Relaxed structures: F-43m GaAs(110) on I-42d CuInS2(101)

3 cells of GaAs(110) on 2 of CuInS2(101), with [001] along [010]; the film is strained by +3.4% and −2.7% in the plane and +0.5% along its normal. The learned potential PET-MAD placed the film on the substrate, for up to three pairs of terminations. DFT then relaxed up to 6 Å on each side of the interface, with the rest of the substrate held and the rest of the film rigid, and the same atoms of each slab alone.

The interface (36 As, 20 Cu, 36 Ga, 20 In and 40 S atoms), relaxed in r2SCAN+rVV10:
152
Lattice="5.4971 0 0 0 12.3887 0 0 0 61.44" pbc="T T F"
S 1.353 5.666 6.888
S 4.101 11.86 6.888
S 4.359 3.288 8.089
S 1.611 9.483 8.089
In 3.139 1.217 8.173
In 0.39 7.411 8.173
In 2.766 5.019 8.753
In 0.017 11.214 8.753
S 1.266 0.827 9.67
S 4.014 7.021 9.67
Cu 5.394 2.672 10.028
Cu 2.646 8.867 10.028
S 1.237 4.461 10.672
S 3.985 10.655 10.672
Cu 2.767 0.115 11.274
Cu 0.018 6.309 11.274
S 4.109 1.922 11.784
S 1.361 8.117 11.784
In 2.748 3.852 12.532
In 0 10.046 12.532
S 4.282 5.705 13.148
S 1.534 11.899 13.148
In 0 1.364 13.764
In 2.748 7.559 13.764
S 1.374 3.289 14.522
S 4.123 9.483 14.522
Cu 0 5.071 14.995
Cu 2.748 11.266 14.995
S 3.963 0.73 15.611
S 1.215 6.925 15.611
Cu 2.748 2.584 16.227
Cu 0 8.778 16.227
S 4.123 4.367 16.7
S 1.374 10.561 16.7
In 0 0.097 17.458
In 2.748 6.291 17.458
S 1.534 1.95 18.074
S 4.282 8.144 18.074
In 0 3.803 18.69
In 2.748 9.998 18.69
S 1.374 5.728 19.449
S 4.123 11.922 19.449
Cu 2.748 1.316 19.922
Cu 0 7.51 19.922
S 3.963 3.17 20.537
S 1.215 9.364 20.537
Cu 2.748 5.023 21.153
Cu 0 11.217 21.153
S 1.374 0.611 21.626
S 4.123 6.806 21.626
In 0 2.536 22.385
In 2.748 8.73 22.385
S 1.534 4.389 23.001
S 4.282 10.584 23.001
In 2.748 0.048 23.616
In 0 6.243 23.616
S 4.123 1.972 24.375
S 1.374 8.167 24.375
Cu 2.748 3.755 24.848
Cu 0 9.95 24.848
S 3.963 5.609 25.464
S 1.215 11.803 25.464
Cu 2.936 7.586 25.974
Cu 5.38 1.159 26.142
S 1.439 2.859 26.512
S 4.109 9.419 26.608
In 0.218 4.889 27.055
S 1.291 7.035 27.482
In 2.583 11.13 27.599
S 4.335 0.539 28.099
In 2.849 2.457 28.549
In 4.551 7.952 28.689
S 4.17 4.527 28.966
Cu 2.645 6.109 29.006
S 1.425 10.684 29.964
Cu 0.156 0.277 30.135
S 1.285 2.368 30.458
Cu 0.318 4.485 30.64
Cu 0.542 8.697 30.693
S 1.331 6.506 30.751
As 4.178 0.311 32.014
As 4.142 8.617 32.13
Ga 2.786 10.689 32.09
Ga 2.8 2.323 32.278
As 4.141 4.415 32.324
Ga 2.879 6.511 32.42
Ga 5.417 0.29 34.128
As 1.344 10.657 34.128
As 1.334 2.341 34.244
Ga 5.463 8.617 34.194
Ga 0.022 4.428 34.291
As 1.333 6.531 34.318
As 4.108 0.297 36.216
Ga 2.744 2.344 36.231
As 4.096 8.593 36.236
Ga 2.716 10.648 36.184
As 4.079 4.431 36.268
Ga 2.762 6.523 36.265
Ga 5.492 0.312 38.24
As 1.349 2.377 38.24
Ga 5.492 4.441 38.24
As 1.349 6.507 38.24
Ga 5.492 8.571 38.24
As 1.349 10.636 38.24
As 4.098 0.312 40.248
Ga 2.743 2.377 40.248
As 4.098 4.442 40.248
Ga 2.743 6.506 40.248
As 4.098 8.572 40.248
Ga 2.743 10.636 40.248
Ga 5.492 0.312 42.257
As 1.349 2.377 42.257
Ga 5.492 4.441 42.257
As 1.349 6.507 42.257
Ga 5.492 8.571 42.257
As 1.349 10.636 42.257
As 4.098 0.312 44.265
Ga 2.743 2.377 44.265
As 4.098 4.442 44.265
Ga 2.743 6.506 44.265
As 4.098 8.572 44.265
Ga 2.743 10.636 44.265
Ga 5.492 0.312 46.273
As 1.349 2.377 46.273
Ga 5.492 4.441 46.273
As 1.349 6.507 46.273
Ga 5.492 8.571 46.273
As 1.349 10.636 46.273
As 4.098 0.312 48.282
Ga 2.743 2.377 48.282
As 4.098 4.442 48.282
Ga 2.743 6.506 48.282
As 4.098 8.572 48.282
Ga 2.743 10.636 48.282
Ga 0.009 0.312 50.273
As 1.374 2.377 50.304
Ga 0.009 4.442 50.273
As 1.374 6.507 50.304
Ga 0.009 8.572 50.273
As 1.374 10.637 50.304
As 4.093 0.31 52.283
As 4.093 4.439 52.283
As 4.093 8.569 52.283
Ga 2.731 2.375 52.377
Ga 2.731 6.504 52.377
Ga 2.731 10.634 52.377
Ga 0.401 0.308 53.897
Ga 0.401 4.438 53.897
Ga 0.401 8.568 53.897
As 1.556 2.372 54.547
As 1.556 6.501 54.547
As 1.556 10.631 54.547

The strained slab of F-43m GaAs(110) alone (36 As and 36 Ga atoms), relaxed in r2SCAN+rVV10:
72
Lattice="5.4971 0 0 0 12.3887 0 0 0 35.84" pbc="T T F"
As 4.267 0.284 6.638
As 4.268 4.415 6.638
As 4.27 8.543 6.636
Ga 3.121 2.35 7.298
Ga 3.121 6.48 7.297
Ga 3.121 10.607 7.297
Ga 5.445 0.285 8.805
Ga 5.446 4.415 8.805
Ga 5.446 8.545 8.804
As 1.313 2.35 8.901
As 1.313 6.48 8.9
As 1.313 10.61 8.9
As 4.089 0.285 10.871
Ga 2.729 2.35 10.911
As 4.09 4.415 10.871
Ga 2.729 6.48 10.911
As 4.09 8.544 10.871
Ga 2.728 10.609 10.911
Ga 5.464 0.283 12.898
As 1.322 2.349 12.898
Ga 5.464 4.413 12.898
As 1.322 6.478 12.898
Ga 5.464 8.542 12.898
As 1.322 10.608 12.898
As 4.07 0.284 14.906
Ga 2.715 2.348 14.906
As 4.07 4.413 14.906
Ga 2.715 6.478 14.906
As 4.07 8.543 14.906
Ga 2.715 10.607 14.906
Ga 5.464 0.283 16.915
As 1.322 2.349 16.915
Ga 5.464 4.413 16.915
As 1.322 6.478 16.915
Ga 5.464 8.542 16.915
As 1.322 10.608 16.915
As 4.07 0.284 18.923
Ga 2.715 2.348 18.923
As 4.07 4.413 18.923
Ga 2.715 6.478 18.923
As 4.07 8.543 18.923
Ga 2.715 10.607 18.923
Ga 5.464 0.283 20.931
As 1.322 2.349 20.931
Ga 5.464 4.413 20.931
As 1.322 6.478 20.931
Ga 5.464 8.542 20.931
As 1.322 10.608 20.931
As 4.07 0.284 22.94
Ga 2.715 2.348 22.94
As 4.07 4.413 22.94
Ga 2.715 6.478 22.94
As 4.07 8.543 22.94
Ga 2.715 10.607 22.94
Ga 5.478 0.284 24.931
Ga 5.478 4.413 24.931
Ga 5.478 8.543 24.931
As 1.346 2.349 24.963
As 1.346 6.478 24.963
As 1.346 10.608 24.963
As 4.066 0.281 26.941
As 4.066 4.411 26.941
As 4.066 8.54 26.941
Ga 2.703 2.346 27.035
Ga 2.703 6.476 27.035
Ga 2.703 10.605 27.035
Ga 0.373 0.28 28.555
Ga 0.373 4.41 28.555
Ga 0.373 8.539 28.555
As 1.528 2.343 29.204
As 1.528 6.473 29.204
As 1.528 10.602 29.204

The interface (36 As, 20 Cu, 36 Ga, 20 In and 40 S atoms), relaxed in r2SCAN+rVV10:
152
Lattice="5.4971 0 0 0 12.3887 0 0 0 61.44" pbc="T T F"
S 1.465 2.058 6.808
S 4.213 8.253 6.808
Cu 5.491 0.662 7.445
Cu 2.743 6.857 7.445
Cu 0.31 3.42 8.096
Cu 3.058 9.614 8.096
S 1.242 5.568 8.275
S 3.99 11.762 8.275
In 2.645 1.441 8.856
In 5.393 7.635 8.856
S 4.224 3.237 9.64
S 1.476 9.432 9.64
In 2.75 5.154 10.224
In 0.001 11.348 10.224
S 1.394 0.859 10.963
S 4.143 7.053 10.963
Cu 0.013 2.629 11.446
Cu 2.761 8.823 11.446
S 1.215 4.486 12.058
S 3.963 10.68 12.058
Cu 2.748 0.145 12.674
Cu 0 6.339 12.674
S 4.123 1.927 13.146
S 1.374 8.122 13.146
In 2.748 3.852 13.905
In 0 10.046 13.905
S 4.282 5.705 14.521
S 1.534 11.899 14.521
In 0 1.364 15.137
In 2.748 7.559 15.137
S 1.374 3.289 15.896
S 4.123 9.483 15.896
Cu 0 5.071 16.369
Cu 2.748 11.266 16.369
S 3.963 0.73 16.984
S 1.215 6.925 16.984
Cu 2.748 2.584 17.6
Cu 0 8.778 17.6
S 4.123 4.367 18.073
S 1.374 10.561 18.073
In 0 0.097 18.832
In 2.748 6.291 18.832
S 1.534 1.95 19.447
S 4.282 8.144 19.447
In 0 3.803 20.063
In 2.748 9.998 20.063
S 1.374 5.728 20.822
S 4.123 11.922 20.822
Cu 2.748 1.316 21.295
Cu 0 7.51 21.295
S 3.963 3.17 21.911
S 1.215 9.364 21.911
Cu 2.748 5.023 22.526
Cu 0 11.217 22.526
S 1.374 0.611 22.999
S 4.123 6.806 22.999
In 0 2.536 23.758
In 2.748 8.73 23.758
S 1.534 4.389 24.374
S 4.282 10.584 24.374
In 2.748 0.048 24.989
In 0 6.243 24.989
S 1.349 8.201 25.695
S 4.168 1.912 25.805
Cu 2.785 3.702 26.168
Cu 0.002 9.979 26.235
S 3.941 5.587 26.796
S 1.228 11.809 26.891
Cu 2.841 7.555 27.291
Cu 5.437 1.181 27.638
S 1.343 3.019 27.828
S 4.216 9.237 27.976
In 0.12 5.098 28.558
In 2.745 11.049 28.694
S 1.56 6.959 29.059
S 4.178 0.502 29.627
In 2.665 2.536 29.806
In 5.297 8.342 30.15
S 4.648 3.934 30.504
S 1.124 10.606 30.587
Ga 3.671 0.227 32.25
As 2.096 6.304 32.216
Ga 3.757 8.088 32.26
As 2.563 10.373 32.333
As 2.319 2.263 32.375
Ga 3.577 4.426 32.534
As 5.135 0.101 34.228
Ga 0.875 2.215 34.344
As 5.119 8.387 34.304
Ga 1.002 10.431 34.29
As 5.145 4.332 34.379
Ga 1.074 6.372 34.366
Ga 3.73 0.128 36.29
As 2.366 2.192 36.299
Ga 3.721 4.266 36.34
Ga 3.751 8.409 36.32
As 2.377 10.459 36.314
As 2.409 6.348 36.381
As 5.128 0.139 38.329
Ga 0.985 2.203 38.329
As 5.128 4.268 38.329
Ga 0.985 6.332 38.329
As 5.128 8.398 38.329
Ga 0.985 10.462 38.329
Ga 3.734 0.138 40.338
As 2.379 2.203 40.338
Ga 3.734 4.268 40.338
As 2.379 6.333 40.338
Ga 3.734 8.397 40.338
As 2.379 10.462 40.338
As 5.128 0.139 42.346
Ga 0.985 2.203 42.346
As 5.128 4.268 42.346
Ga 0.985 6.332 42.346
As 5.128 8.398 42.346
Ga 0.985 10.462 42.346
Ga 3.734 0.138 44.354
As 2.379 2.203 44.354
Ga 3.734 4.268 44.354
As 2.379 6.333 44.354
Ga 3.734 8.397 44.354
As 2.379 10.462 44.354
As 5.128 0.139 46.362
Ga 0.985 2.203 46.362
As 5.128 4.268 46.362
Ga 0.985 6.332 46.362
As 5.128 8.398 46.362
Ga 0.985 10.462 46.362
Ga 3.734 0.138 48.371
As 2.379 2.203 48.371
Ga 3.734 4.268 48.371
As 2.379 6.333 48.371
Ga 3.734 8.397 48.371
As 2.379 10.462 48.371
As 5.103 0.139 50.394
Ga 0.971 2.203 50.362
As 5.103 4.268 50.394
Ga 0.971 6.333 50.362
As 5.103 8.398 50.394
Ga 0.971 10.463 50.362
As 2.384 2.201 52.372
As 2.384 6.33 52.372
As 2.384 10.46 52.372
Ga 3.746 0.136 52.466
Ga 3.746 4.266 52.466
Ga 3.746 8.395 52.466
Ga 0.579 2.199 53.986
Ga 0.579 6.329 53.986
Ga 0.579 10.459 53.986
As 4.921 0.133 54.636
As 4.921 4.263 54.636
As 4.921 8.392 54.636
